Relaxed surfaces of Mo3S9B2 (P-62m)

Miller indices refer to the conventional cell with roughly a = 5.5 Å, c = 9.8 Å. A slab's termination, or an adsorbate's site, needn't be the most stable one. Unless it was free, the lattice is the bulk crystal's, which may come from another functional.

A (0001) slab (4 B, 6 Mo and 18 S atoms), relaxed in r2SCAN+rVV10 with the first 11 atoms held:
28
Lattice="5.4776 0 0 -2.7388 4.7438 0 0 0 30.8032" pbc="T T F"
Mo 1.821 0 12.176
Mo -0.91 1.577 12.176
Mo 1.828 3.167 12.176
S 0 0 13.741
S 2.739 1.581 13.732
S 0 3.163 13.732
S 1.824 0 17.062
S -0.912 1.579 17.062
B 2.739 1.581 17.062
B 0 3.163 17.062
S 1.827 3.164 17.062
S 1.826 0 7.257
S -0.913 1.581 7.257
B 2.739 1.581 7.27
B 0 3.163 7.27
S 1.826 3.163 7.257
S 0 0 10.61
S 2.739 1.581 10.619
S 0 3.163 10.619
S 0 0 20.387
S 2.739 1.581 20.395
S 0 3.163 20.395
Mo 1.823 0 21.952
Mo -0.912 1.579 21.952
Mo 1.827 3.165 21.952
S 0 0 23.514
S 2.739 1.581 23.511
S 0 3.163 23.511

A (10-12) slab (16 B, 24 Mo and 72 S atoms), relaxed in r2SCAN+rVV10:
112
Lattice="10.9552 0 0 0 13.62 0 0 0 28.1941" pbc="T T F"
S 10.664 13.599 6.44
S 5.497 0.271 7.113
S 2.711 11.376 7.222
S 8.323 11.418 7.3
S 10.136 6.866 7.421
Mo 1.618 13.353 7.59
S 1.84 5.469 8.27
B 10.865 5.659 8.369
S 5.478 10.411 8.367
Mo 10.104 12.469 8.437
Mo 4.431 12.585 8.381
S 7.199 5.479 8.492
S 10.933 10.248 8.467
S 4.336 3.687 8.67
B 5.728 4.639 8.808
S 8.391 0.037 9.45
B 2.642 4.353 9.394
S 10.099 4.366 9.471
Mo 1.826 11.351 9.539
Mo 7.338 11.457 9.486
S 2.689 0.165 9.555
B 8.345 4.442 9.596
S 2.742 9.15 9.586
S 8.197 9.218 9.573
S 5.484 12.606 10.536
Mo 4.546 10.335 10.636
S 0.049 12.517 10.648
S 5.464 8.115 10.704
Mo 10.032 10.299 10.693
S 7.355 3.453 10.751
S 1.863 3.604 10.832
S 10.947 8.075 10.75
S 2.737 11.416 11.747
S 8.203 11.456 11.731
B 8.259 2.309 11.849
S 4.593 2.418 11.816
Mo 1.823 9.199 11.819
Mo 7.293 9.231 11.792
B 2.771 2.401 11.87
S 10.083 2.377 11.859
S 2.736 6.983 11.885
S 8.214 7.005 11.863
B 5.509 1.292 12.936
Mo 4.564 8.121 12.943
S 10.953 10.322 12.912
S 5.462 10.353 12.858
S 7.328 1.247 12.984
B 0.039 1.3 13.006
S 1.868 1.336 13.034
S 5.473 5.898 12.996
S 10.949 5.879 13.029
Mo 10.043 8.106 12.969
S 2.737 9.224 14.039
S 8.206 9.238 14.017
S 4.588 0.208 14.076
S 10.065 0.194 14.118
Mo 1.819 7.004 14.109
Mo 7.296 7.019 14.085
S 2.729 4.784 14.177
S 8.215 4.798 14.155
Mo 4.565 5.916 15.225
S 5.471 8.143 15.166
S 10.95 8.124 15.198
B 5.517 12.722 15.188
S 7.346 12.687 15.16
S 1.85 12.775 15.21
S 5.475 3.7 15.282
S 10.94 3.669 15.336
Mo 10.041 5.902 15.251
B 0.031 12.73 15.259
S 2.736 7.017 16.331
S 8.214 7.04 16.31
S 4.606 11.645 16.335
B 8.249 11.621 16.324
B 2.781 11.713 16.345
S 8.215 2.606 16.447
Mo 1.816 4.791 16.402
Mo 7.301 4.823 16.375
S 10.071 11.604 16.379
S 2.725 2.567 16.463
S 5.47 5.948 17.444
S 7.341 10.418 17.362
S 1.877 10.57 17.443
S 5.527 1.505 17.546
Mo 4.554 3.723 17.501
S 10.942 5.907 17.49
Mo 10.024 3.687 17.558
S 0.007 1.416 17.658
S 8.166 0.237 18.64
S 2.72 4.804 18.621
S 8.22 4.872 18.608
B 2.867 9.581 18.598
S 2.914 0.366 18.744
Mo 1.86 2.566 18.708
Mo 7.303 2.671 18.655
S 4.622 9.657 18.723
B 8.119 9.669 18.8
B 0.25 9.383 19.386
S 9.813 10.335 19.524
S 5.455 3.774 19.727
S 1.722 8.543 19.702
Mo 9.908 1.438 19.813
Mo 4.627 1.553 19.757
S 0 3.611 19.827
B 5.387 8.363 19.825
S 7.318 8.554 19.925
Mo 7.096 0.669 20.604
S 4.659 7.157 20.773
S 2.845 2.604 20.894
S 8.189 2.646 20.972
S 0.02 0.132 21.081
S 5.187 0.423 21.754

A (10-13) slab (10 B, 15 Mo and 45 S atoms), relaxed in r2SCAN+rVV10 with the first 26 atoms held:
70
Lattice="5.4776 0 0 2.7388 17.2633 0 0 0 27.946" pbc="T T F"
S 1.824 8.297 11.705
S 2.739 14.088 11.758
Mo 7.306 16.274 12.155
S 5.478 1.198 12.54
B 2.739 6.994 12.6
S 4.566 6.995 12.599
S 5.478 12.789 12.66
Mo 4.56 14.974 13.048
S 5.478 17.158 13.435
S 1.827 5.689 13.497
B 5.478 5.69 13.495
S 2.739 11.486 13.556
Mo 7.306 13.674 13.94
S 2.739 15.86 14.338
S 4.562 4.387 14.39
S 5.478 10.177 14.443
Mo 4.567 12.363 14.84
S 5.478 14.551 15.225
S 1.827 3.085 15.284
B 5.478 3.083 15.286
S 2.739 8.879 15.346
Mo 1.821 11.063 15.733
S 2.739 13.247 16.12
B 2.739 1.78 16.181
S 4.566 1.778 16.182
S 5.478 7.575 16.241
S 2.858 7.181 6.715
S 2.755 3.478 7.242
S 7.131 14.033 7.676
Mo 1.997 5.603 7.828
S 5.49 2.101 8.169
B 6.01 13.071 8.329
S 5.418 6.342 8.384
Mo 4.572 4.226 8.679
S 4.659 12.131 8.952
S 2.731 0.789 9.07
Mo 1.817 2.982 9.472
S 1.837 10.808 9.814
S 2.784 5.252 9.94
B 5.48 10.779 9.868
S 2.741 16.711 9.97
Mo 4.573 1.633 10.36
S 4.571 9.479 10.735
S 5.48 3.821 10.802
B 2.749 9.54 10.754
S 5.473 15.406 10.867
Mo 1.828 0.333 11.255
S 2.741 2.521 11.646
Mo 4.566 9.756 16.631
S 5.475 11.942 17.028
S 1.818 0.514 17.115
S 2.738 6.252 17.07
Mo 1.837 8.442 17.525
S 5.518 4.826 17.936
S 2.734 10.63 17.916
B 5.481 16.494 18.016
S 7.305 16.544 18.02
Mo 4.549 7.094 18.407
S 5.47 9.285 18.812
B 2.735 15.241 18.883
S 4.57 15.209 18.932
Mo 1.832 5.851 19.195
S 2.672 3.733 19.492
S 2.749 7.973 19.715
S 7.393 13.89 19.803
Mo 4.729 4.475 20.047
B 3.267 12.955 20.434
S 5.49 6.598 20.634
S 4.389 11.999 21.093
S 5.583 2.905 21.177

A (11-23) slab (12 B, 18 Mo and 54 S atoms), relaxed in r2SCAN+rVV10 with the first 28 atoms held:
84
Lattice="9.4875 0 0 4.7438 12.7672 0 0 0 26.1132" pbc="T T F"
S 4.744 11.808 11.483
S 7.908 11.806 11.485
S 11.067 11.806 11.485
S 4.744 6.915 12.142
S 7.906 6.908 12.136
S 11.069 6.908 12.136
S 3.163 2.764 12.23
S 6.325 2.764 12.23
S 9.488 2.756 12.224
B 6.325 11.219 12.183
B 12.65 11.219 12.183
Mo 4.744 4.545 12.529
Mo 7.911 4.54 12.534
Mo 11.064 4.54 12.534
S 6.323 10.043 13.581
S 9.488 10.046 13.579
S 12.652 10.043 13.581
S 3.163 5.145 14.232
S 6.325 5.145 14.232
S 9.488 5.152 14.239
S 1.581 1.001 14.326
S 4.744 0.994 14.32
S 7.906 1.001 14.326
B 7.906 9.457 14.279
B 11.069 9.457 14.279
Mo 3.167 2.778 14.631
Mo 6.321 2.778 14.631
Mo 9.488 2.782 14.625
S 7.821 9.533 6.76
S 11.154 9.533 6.76
S 4.744 9.416 6.869
S 9.488 2.548 7.305
S 2.977 2.638 7.283
S 6.511 2.638 7.283
S 9.488 6.495 7.941
B 1.61 1.884 8.014
B 7.877 1.884 8.014
S 3.167 6.263 7.957
S 6.32 6.263 7.957
Mo 7.705 8.116 8.335
Mo 11.27 8.116 8.335
Mo 4.744 8.007 8.445
S 1.559 0.615 9.336
S 7.929 0.615 9.336
S 4.744 0.722 9.284
S 9.488 8.763 9.876
B 3.154 0.155 10.027
B 6.333 0.155 10.027
S 4.744 4.505 10.13
S 7.929 4.548 10.126
S 11.046 4.548 10.126
S 6.313 8.751 10.093
S 12.662 8.751 10.093
Mo 9.488 6.341 10.423
Mo 3.175 6.289 10.451
Mo 6.312 6.289 10.451
S 7.924 8.328 15.699
S 11.051 8.328 15.699
S 4.744 8.225 15.873
S 1.576 3.361 16.339
S 4.744 3.399 16.339
S 7.912 3.361 16.339
S 4.744 11.906 16.335
S 7.948 11.959 16.408
S 11.027 11.959 16.408
B 3.091 7.695 16.483
B 6.397 7.695 16.483
Mo 1.58 0.988 16.72
Mo 4.744 1.038 16.741
Mo 7.908 0.988 16.72
S 2.641 6.572 17.863
S 6.847 6.572 17.863
B 8.665 6.436 17.995
B 10.31 6.436 17.995
S 9.488 1.515 18.503
S 3.112 1.622 18.479
S 6.375 1.622 18.479
Mo 4.744 11.972 18.575
Mo 7.878 12.094 18.695
Mo 11.097 12.094 18.695
S 9.488 5.403 19.23
S 6.386 10.461 19.222
S 12.589 10.461 19.222
S 9.488 12.003 20.339
